Relaxed structures: InAs/In0.25Al0.6875Ga0.0625As on In0.625Al0.375As(001)

Each layer is strained to the substrate's lattice, and an alloy is one quasirandom cell.

Bulk In0.25Al0.6875Ga0.0625As, strained in its (001) plane (11 Al, 16 As, 1 Ga and 4 In atoms), relaxed in r2SCAN+rVV10:
32
Lattice="8.3835 0 0 0 8.3835 0 0 0 11.1941" pbc="T T T"
Al 4.206 4.21 0.684
In 8.364 4.208 0.679
Al 4.204 8.367 0.676
In 8.362 8.367 0.674
As 2.191 4.292 2.102
As 2.2 8.283 2.076
As 6.173 0 2.161
As 6.187 4.192 2.186
In 2.142 2.082 3.524
Al 6.238 2.081 3.525
Al 2.142 6.303 3.524
Al 6.241 6.303 3.524
As 0 6.387 4.813
As 8.284 1.999 4.894
As 4.191 6.288 4.949
As 4.291 2.097 5.031
Al 4.209 4.205 6.328
In 8.367 4.21 6.317
Al 4.208 8.37 6.326
Al 8.366 8.369 6.311
As 2.201 4.193 7.749
As 2.108 8.381 7.666
As 6.277 8.371 7.698
As 6.18 4.199 7.783
Ga 2.146 2.08 9.069
Al 6.245 2.078 9.073
Al 2.147 6.303 9.066
Al 6.246 6.302 9.07
As 0.002 2.097 10.327
As 8.38 6.286 10.292
As 4.197 2.086 10.52
As 4.207 6.299 10.489

A superlattice of the two layers (16 Al, 48 As, 1 Ga and 31 In atoms), relaxed in r2SCAN:
96
Lattice="8.3835 0 0 0 8.3835 0 0 0 35.5852" pbc="T T T"
In 8.361 4.217 0.803
In 8.362 8.356 0.799
In 4.211 4.22 0.865
In 4.212 8.355 0.861
As 2.078 4.195 2.37
As 6.304 4.215 2.418
As 2.078 8.38 2.368
As 6.305 8.36 2.415
In 2.087 2.095 3.935
In 6.294 2.095 3.948
In 2.088 6.287 3.942
In 6.296 6.288 3.996
As 0.003 2.095 5.514
As 4.187 2.095 5.502
As 0.015 6.287 5.534
As 4.177 6.287 5.521
In 0.004 0.005 7.083
In 4.188 0.004 7.079
In 0.004 4.186 7.084
In 4.188 4.187 7.08
As 2.094 0.001 8.646
As 6.289 0 8.64
As 2.094 4.19 8.648
As 6.289 4.191 8.642
In 2.088 2.094 10.207
In 6.296 2.094 10.206
In 2.088 6.288 10.209
In 6.295 6.288 10.208
As 4.19 2.094 11.749
As 0.002 2.093 11.785
As 0 6.289 11.791
As 4.191 6.289 11.757
In 4.188 0.004 13.311
In 4.187 4.187 13.306
In 0.005 0.004 13.363
In 0.005 4.187 13.354
As 2.123 0.004 14.91
As 6.262 0.015 14.891
As 2.121 4.188 14.901
As 6.264 4.176 14.881
In 6.24 6.282 16.416
In 2.148 2.1 16.478
In 6.238 2.1 16.472
In 2.149 6.283 16.464
As 8.364 6.285 17.908
As 8.382 2.099 17.957
As 4.195 2.107 18.143
As 4.221 6.278 18.095
Al 4.211 8.364 19.441
Al 4.212 4.213 19.484
In 8.356 4.213 19.48
In 8.354 8.363 19.47
As 2.207 8.279 20.848
As 2.191 4.297 20.889
As 6.164 8.382 20.946
As 6.185 4.195 20.987
In 2.145 2.079 22.296
Al 6.234 2.079 22.31
Al 2.145 6.307 22.306
Al 6.239 6.307 22.313
As 0.001 6.39 23.59
As 8.287 1.998 23.667
As 4.19 6.29 23.731
As 4.288 2.097 23.81
Al 4.207 4.206 25.102
In 8.367 4.21 25.089
Al 4.207 8.372 25.099
Al 8.366 8.371 25.082
As 2.107 8.382 26.432
As 2.202 4.195 26.52
As 6.277 8.372 26.462
As 6.178 4.2 26.554
Ga 2.148 2.077 27.831
Al 6.245 2.076 27.836
Al 2.148 6.307 27.829
Al 6.245 6.306 27.833
As 8.38 6.29 29.046
As 0.002 2.094 29.081
As 4.198 2.077 29.281
As 4.207 6.309 29.252
Al 4.205 4.209 30.617
In 8.363 4.208 30.617
In 8.362 8.368 30.623
Al 4.204 8.368 30.65
As 2.194 4.289 32.027
As 2.186 8.286 32.043
As 6.189 0.001 32.125
As 6.182 4.191 32.109
In 2.13 2.1 33.475
Al 6.249 2.099 33.467
Al 2.13 6.284 33.461
Al 6.251 6.284 33.46
As 4.191 6.286 34.835
As 8.381 6.283 34.752
As 4.298 2.097 34.937
As 8.277 2.098 34.851
